Relaxed point defects in Ba3W2O9 (R-3c)

Each is one defect in a periodic cell, named by the atoms that it adds and removes. Nearby atoms may have rearranged, and its site needn't be the most stable one. Unless it was free, the lattice is the bulk crystal's, which may come from another functional.

One interstitial Cl atom (Ba12ClO36W8, charge -1), loosely relaxed in r2SCAN:
57
Lattice="-5.0792 -8.7975 0 -10.1584 0 0 0 -5.865 -9.3336" pbc="T T T"
W -5.18 -8.698 -9.047
Ba -8.528 -8.646 -8.293
O -5.931 -7.208 -8.335
O -6 -10.088 -8.244
O -3.551 -8.684 -8.224
Ba -3.399 -5.799 -8.164
O -5.971 -13.153 -8.064
O -10.846 -12.924 -8.127
O -8.644 -11.652 -8.062
O -10.866 -10.352 -8.136
O -10.932 -7.197 -8.081
Ba -13.517 -11.54 -7.933
O -8.517 -5.586 -7.887
W -10.2 -5.744 -7.275
W -10.085 -11.591 -6.672
O -6.708 -8.457 -6.007
O -11.76 -11.62 -5.927
O -9.308 -10.182 -5.851
Ba -6.789 -5.74 -5.903
O -4.251 -4.24 -5.876
Ba -6.743 -11.648 -5.823
O -4.292 -10.068 -5.803
Ba -11.874 -8.674 -5.823
O -4.178 -7.254 -5.765
O -9.448 -7.033 -5.811
O -1.507 -5.8 -5.846
O -9.492 -4.445 -5.75
W -5.194 -8.634 -5.047
W -10.176 -5.826 -4.341
O -6.136 -9.891 -3.887
Ba -3.422 -5.721 -3.747
Ba -8.339 -2.959 -3.733
O -5.716 -7.472 -3.554
O -11.023 -7.256 -3.602
O -11.08 -4.47 -3.588
O -10.965 -10.248 -3.479
O -13.805 -8.961 -3.478
Ba -8.414 -8.726 -3.477
O -8.54 -5.826 -3.548
O -5.9 -4.286 -3.425
O -3.461 -2.898 -3.419
W -5.093 -2.847 -2.639
O -10.122 -2.287 -2.154
W -5.017 -9.284 -2.122
O -6.627 -8.893 -1.332
Ba -11.707 -8.692 -1.302
Ba -6.811 -5.822 -1.25
Cl -4.125 -6.946 -1.185
O -6.597 -2.812 -1.204
O -4.354 -1.556 -1.21
O -11.685 -5.749 -1.089
O -4.429 -4.084 -1.139
O -9.271 -7.253 -1.03
O -9.162 -4.491 -0.983
Ba -1.951 -3.058 -1.026
O -8.931 -0.786 -0.785
W -10.106 -5.832 -0.247

One interstitial Cl atom (Ba12ClO36W8, charge +1), loosely relaxed in r2SCAN:
57
Lattice="-5.0792 -8.7975 0 -10.1584 0 0 0 -5.865 -9.3336" pbc="T T T"
W -5.131 -8.713 -9.002
O -5.918 -10.177 -8.298
Ba -8.52 -8.811 -8.229
O -3.49 -8.747 -8.235
O -5.936 -7.313 -8.218
Ba -3.378 -5.821 -8.212
O -5.9 -13.247 -8.13
O -10.94 -12.98 -8.116
O -8.684 -11.721 -8.147
O -10.925 -10.441 -8.117
O -10.964 -7.287 -8.131
O -8.504 -5.894 -8.094
Ba -13.469 -11.657 -7.779
W -10.157 -5.859 -7.36
W -10.101 -11.696 -6.68
Ba -6.72 -11.686 -5.923
O -9.29 -10.27 -5.912
Ba -11.785 -8.744 -5.861
O -9.436 -7.143 -5.857
Ba -6.81 -5.871 -5.908
O -1.464 -5.841 -5.892
O -9.384 -4.579 -5.874
O -4.21 -4.344 -5.945
O -11.704 -11.708 -5.816
O -4.296 -10.221 -5.768
O -4.221 -7.372 -5.843
O -6.689 -8.727 -5.724
W -5.024 -8.744 -4.993
W -10.144 -5.864 -4.41
Ba -3.337 -5.763 -3.897
O -10.955 -4.426 -3.655
O -5.889 -10.133 -3.555
O -13.785 -8.894 -3.56
Ba -8.457 -8.811 -3.601
O -11.008 -7.248 -3.623
O -8.513 -5.888 -3.614
Ba -8.495 -2.931 -3.553
O -11.018 -10.253 -3.478
O -5.752 -7.547 -3.477
O -3.489 -2.873 -3.458
O -5.89 -4.332 -3.379
W -5.127 -2.85 -2.683
W -5.205 -8.99 -2.114
O -6.801 -8.876 -1.285
Ba -7.105 -5.862 -1.271
O -9.434 -1.589 -1.334
Ba -11.886 -8.799 -1.231
O -4.197 -7.761 -1.157
Cl -4.289 -5.888 -1.176
O -4.221 -4.078 -1.174
Ba -1.748 -3.001 -1.161
O -6.545 -2.923 -1.182
O -4.38 -1.666 -1.18
O -9.428 -7.31 -1.05
O -11.8 -5.843 -1.132
O -9.399 -4.48 -1.041
W -10.254 -5.892 -0.258

One interstitial Cl atom (Ba12ClO36W8, atomic moments summing to 0.9 μB), loosely relaxed in r2SCAN:
57
Lattice="-5.0792 -8.7975 0 -10.1584 0 0 0 -5.865 -9.3336" pbc="T T T"
W -5.168 -8.714 -9.039
O -5.932 -7.236 -8.314
O -5.997 -10.101 -8.233
Ba -8.532 -8.688 -8.242
O -3.544 -8.707 -8.21
Ba -3.408 -5.784 -8.189
O -5.965 -13.154 -8.066
O -10.878 -12.93 -8.127
O -8.668 -11.666 -8.09
O -10.885 -10.358 -8.128
O -10.973 -7.192 -8.083
O -8.532 -5.651 -7.957
Ba -13.506 -11.554 -7.948
W -10.202 -5.754 -7.285
W -10.088 -11.608 -6.675
O -11.756 -11.628 -5.917
O -9.302 -10.195 -5.865
O -6.706 -8.531 -5.945
Ba -6.807 -5.745 -5.934
O -4.245 -4.254 -5.885
Ba -6.735 -11.657 -5.826
O -4.292 -10.091 -5.789
Ba -11.826 -8.673 -5.831
O -4.197 -7.247 -5.806
O -9.447 -7.046 -5.824
O -1.492 -5.776 -5.83
O -9.449 -4.462 -5.782
W -5.135 -8.629 -5.082
W -10.151 -5.803 -4.347
O -6.067 -9.922 -3.782
Ba -3.386 -5.713 -3.729
Ba -8.322 -2.941 -3.718
O -10.999 -7.228 -3.596
O -8.511 -5.826 -3.569
O -11.007 -4.42 -3.577
O -10.944 -10.261 -3.461
O -13.793 -8.877 -3.52
Ba -8.45 -8.726 -3.529
O -5.725 -7.496 -3.55
O -5.876 -4.296 -3.415
O -3.433 -2.902 -3.411
W -5.064 -2.866 -2.628
W -5.121 -9.094 -2.225
O -9.996 -2.145 -2.031
O -6.675 -8.77 -1.352
Ba -11.707 -8.741 -1.291
Cl -4.16 -7.039 -1.185
Ba -6.85 -5.763 -1.211
O -6.585 -2.827 -1.196
O -4.337 -1.575 -1.191
O -9.329 -7.25 -1.053
O -11.758 -5.754 -1.073
O -4.408 -4.115 -1.129
O -9.238 -4.48 -0.992
Ba -1.919 -3.037 -1.014
O -9.039 -0.849 -0.824
W -10.16 -5.838 -0.256
